Relaxed structures: F-43m ThNiSn(110) on I-42d CuAlSe2(110)

3 cells of ThNiSn(110) on 2 of CuAlSe2(110), with [1-1-2] along [1-10]; the film is strained by −1.6% and −2.8% in the plane and +2.1% along its normal. The learned potential PET-MAD placed the film on the substrate, for up to three pairs of terminations. DFT then relaxed up to 6 Å on each side of the interface, with the rest of the substrate held and the rest of the film rigid, and the same atoms of each slab alone.

The interface (24 Al, 24 Cu, 30 Ni, 48 Se, 30 Sn and 30 Th atoms), relaxed in r2SCAN+rVV10:
186
Lattice="4.59 6.4109 0 -8.9543 6.4109 0 0 0 60.48" pbc="T T F"
Se -3.34 2.434 7.436
Se -5.522 8.845 7.436
Se -7.859 5.699 7.832
Se -1.087 5.699 7.832
Cu -1.486 3.404 8.443
Cu -3.668 9.815 8.443
Al -5.881 6.84 8.477
Al 0.891 6.84 8.477
Cu -6.414 9.324 9.579
Cu 0.358 9.324 9.579
Se 0.108 2.388 9.84
Se -4.434 5.476 9.769
Se 2.338 5.476 9.769
Al -2.228 6.397 9.784
Al 4.544 6.397 9.784
Se -2.075 8.799 9.84
Al -1.056 3.22 11.75
Cu -5.559 6.386 11.692
Cu 1.213 6.386 11.692
Al -3.239 9.631 11.75
Se -3.317 2.397 11.774
Se -1.074 5.612 11.765
Se -5.499 8.808 11.774
Se -3.256 12.023 11.765
Cu 0 0 13.728
Se 0.033 2.411 13.72
Al -4.477 3.205 13.728
Al 2.295 3.205 13.728
Se -4.454 5.603 13.736
Se 2.318 5.603 13.736
Cu -2.182 6.411 13.728
Se -2.149 8.822 13.72
Cu -1.091 3.205 15.7
Se -7.83 5.616 15.708
Se -1.058 5.616 15.708
Al -5.568 6.411 15.7
Al 1.204 6.411 15.7
Se -5.545 8.809 15.691
Se 1.227 8.809 15.691
Cu -3.273 9.616 15.7
Al 0 0 17.671
Se 0.023 2.397 17.679
Cu -4.477 3.206 17.671
Cu 2.295 3.205 17.671
Se -4.444 5.616 17.663
Se 2.328 5.616 17.663
Al -2.182 6.411 17.671
Se -2.159 8.809 17.679
Se -3.353 2.411 19.65
Al -1.091 3.205 19.642
Se -1.068 5.603 19.634
Cu -5.568 6.411 19.642
Cu 1.204 6.411 19.642
Se -5.535 8.822 19.65
Al -3.273 9.616 19.642
Se -3.25 12.014 19.634
Cu 0 0 21.613
Se 0.033 2.411 21.605
Al -4.477 3.206 21.613
Al 2.295 3.205 21.613
Se -4.454 5.603 21.621
Se 2.318 5.603 21.621
Cu -2.182 6.411 21.613
Se -2.149 8.822 21.605
Cu -1.091 3.205 23.584
Se -7.83 5.616 23.592
Se -1.058 5.616 23.592
Al -5.568 6.411 23.584
Al 1.204 6.411 23.584
Se -5.545 8.809 23.576
Se 1.227 8.809 23.576
Cu -3.273 9.616 23.584
Se 0.043 2.373 25.538
Se 2.383 5.57 25.468
Al -2.234 6.444 25.514
Cu 0.031 9.578 25.54
Se -4.462 5.6 25.569
Al -8.891 6.392 25.592
Se -2.25 8.829 25.609
Cu -6.616 9.556 25.643
Cu 1.09 6.627 27.206
Al -1.246 3.157 27.391
Se -1.075 5.575 27.405
Se -7.636 5.587 27.51
Al -3.368 9.605 27.618
Se -3.533 2.568 27.676
Cu -5.309 6.404 27.728
Se -5.63 8.801 27.724
Se 2.557 5.693 28.919
Se -0.261 2.562 29.446
Cu -8.629 6.577 29.463
Se -2.084 8.734 29.467
Al 2.072 3.397 29.696
Se -4.1 5.718 29.707
Cu -1.639 6.28 29.727
Al 0.745 7.345 29.688
Th -2.746 3.815 31.428
Th -4.266 8.12 31.517
Sn 0.048 5.209 31.674
Sn -7.289 6.99 31.686
Th 3.137 6.034 31.754
Ni -5.125 5.471 31.938
Ni -6.46 9.637 31.947
Ni 0.892 7.762 31.963
Sn -1.148 9.386 31.963
Th 0.84 2.86 34.018
Ni -1.447 4.422 33.959
Sn -3.639 6.017 33.984
Ni -2.885 8.701 34.001
Ni 0.015 0.202 34.072
Sn -2.202 1.811 34.071
Th -6.688 5.021 34.142
Sn -5.077 10.278 34.074
Th -0.642 7.098 34.168
Ni 2.336 3.379 36.421
Th -2.906 3.916 36.424
Sn 0.103 4.986 36.423
Ni -5.164 5.516 36.421
Th 3.139 6.053 36.424
Sn -7.396 7.123 36.423
Ni 0.881 7.653 36.421
Th -4.361 8.19 36.424
Sn -1.351 9.26 36.423
Ni 0.041 0.174 38.783
Sn -2.192 1.78 38.784
Th 0.844 2.847 38.785
Ni -1.414 4.448 38.783
Th -6.656 4.984 38.785
Sn -3.646 6.054 38.784
Th -0.611 7.121 38.785
Ni -2.869 8.722 38.783
Sn -5.101 10.328 38.784
Ni 2.336 3.379 41.144
Th -2.906 3.916 41.147
Sn 0.103 4.986 41.146
Ni -5.164 5.516 41.144
Th 3.139 6.053 41.147
Sn -7.396 7.123 41.146
Ni 0.881 7.653 41.144
Th -4.361 8.19 41.147
Sn -1.351 9.26 41.146
Ni 0.041 0.174 43.506
Sn -2.192 1.78 43.507
Th 0.844 2.847 43.508
Ni -1.414 4.448 43.506
Th -6.656 4.984 43.508
Sn -3.646 6.054 43.507
Th -0.611 7.121 43.508
Ni -2.869 8.722 43.506
Sn -5.101 10.328 43.507
Ni 2.336 3.379 45.867
Th -2.906 3.916 45.87
Sn 0.103 4.986 45.869
Ni -5.164 5.516 45.867
Th 3.139 6.053 45.87
Sn -7.396 7.123 45.869
Ni 0.881 7.653 45.867
Th -4.361 8.19 45.87
Sn -1.351 9.26 45.869
Ni 0.041 0.174 48.229
Sn -2.192 1.78 48.23
Th 0.844 2.847 48.231
Ni -1.414 4.448 48.229
Th -6.656 4.984 48.231
Sn -3.646 6.054 48.23
Th -0.611 7.121 48.231
Ni -2.869 8.722 48.229
Sn -5.101 10.328 48.23
Ni 2.318 3.377 50.596
Th -2.883 3.924 50.615
Sn 0.134 4.996 50.576
Ni -5.182 5.514 50.596
Th 3.162 6.061 50.615
Sn -7.365 7.133 50.576
Ni 0.863 7.651 50.596
Th -4.337 8.198 50.615
Sn -1.321 9.27 50.576
Ni 0.038 0.174 52.731
Ni -1.417 4.447 52.731
Ni -2.872 8.722 52.731
Th 0.915 2.87 52.895
Th -6.585 5.007 52.895
Th -0.54 7.144 52.895
Sn -2.103 1.825 53.025
Sn -3.558 6.098 53.025
Sn -5.013 10.372 53.025

The strained slab of F-43m ThNiSn(110) alone (30 Ni, 30 Sn and 30 Th atoms), relaxed in r2SCAN+rVV10:
90
Lattice="4.59 6.4109 0 -8.9543 6.4109 0 0 0 34.56" pbc="T T F"
Sn 0.17 5.017 6.627
Sn -7.329 7.154 6.627
Sn -1.285 9.292 6.627
Th -2.872 3.92 6.68
Th 3.173 6.056 6.68
Th -4.326 8.193 6.68
Ni 2.348 3.383 6.957
Ni -5.151 5.519 6.957
Ni 0.893 7.657 6.957
Ni -0.075 0.128 8.953
Sn -2.191 1.774 9.028
Th 0.834 2.838 9.013
Ni -1.529 4.402 8.953
Th -6.665 4.975 9.013
Sn -3.646 6.048 9.028
Th -0.621 7.112 9.013
Ni -2.984 8.676 8.953
Sn -5.101 10.322 9.028
Ni 2.295 3.362 11.375
Th -2.946 3.899 11.377
Sn 0.063 4.969 11.376
Ni -5.204 5.499 11.375
Th 3.099 6.036 11.377
Sn -7.436 7.106 11.376
Ni 0.841 7.636 11.375
Th -4.401 8.173 11.377
Sn -1.392 9.243 11.376
Ni 0 0.157 13.736
Sn -2.232 1.764 13.738
Th 0.804 2.83 13.739
Ni -1.454 4.431 13.736
Th -6.696 4.968 13.739
Sn -3.687 6.038 13.738
Th -0.651 7.104 13.739
Ni -2.909 8.705 13.736
Sn -5.141 10.312 13.738
Ni 2.295 3.362 16.098
Th -2.946 3.899 16.1
Sn 0.063 4.969 16.099
Ni -5.204 5.499 16.098
Th 3.099 6.036 16.1
Sn -7.436 7.106 16.099
Ni 0.841 7.636 16.098
Th -4.401 8.173 16.1
Sn -1.392 9.243 16.099
Ni 0 0.157 18.459
Sn -2.232 1.764 18.461
Th 0.804 2.83 18.462
Ni -1.454 4.431 18.459
Th -6.696 4.968 18.462
Sn -3.687 6.038 18.461
Th -0.651 7.104 18.462
Ni -2.909 8.705 18.459
Sn -5.141 10.312 18.461
Ni 2.295 3.362 20.821
Th -2.946 3.899 20.823
Sn 0.063 4.969 20.822
Ni -5.204 5.499 20.821
Th 3.099 6.036 20.823
Sn -7.436 7.106 20.822
Ni 0.841 7.636 20.821
Th -4.401 8.173 20.823
Sn -1.392 9.243 20.822
Ni 0 0.157 23.182
Sn -2.232 1.764 23.184
Th 0.804 2.83 23.185
Ni -1.454 4.431 23.182
Th -6.696 4.968 23.185
Sn -3.687 6.038 23.184
Th -0.651 7.104 23.185
Ni -2.909 8.705 23.182
Sn -5.141 10.312 23.184
Ni 2.278 3.36 25.55
Sn 0.094 4.979 25.53
Ni -5.222 5.497 25.55
Sn -7.405 7.116 25.53
Ni 0.823 7.634 25.55
Sn -1.361 9.253 25.53
Th -2.923 3.908 25.569
Th 3.122 6.045 25.569
Th -4.377 8.182 25.569
Ni -0.003 0.157 27.684
Ni -1.457 4.431 27.684
Ni -2.912 8.705 27.684
Th 0.875 2.854 27.848
Th -6.625 4.991 27.848
Th -0.58 7.128 27.848
Sn -2.143 1.808 27.978
Sn -3.598 6.082 27.978
Sn -5.053 10.355 27.978
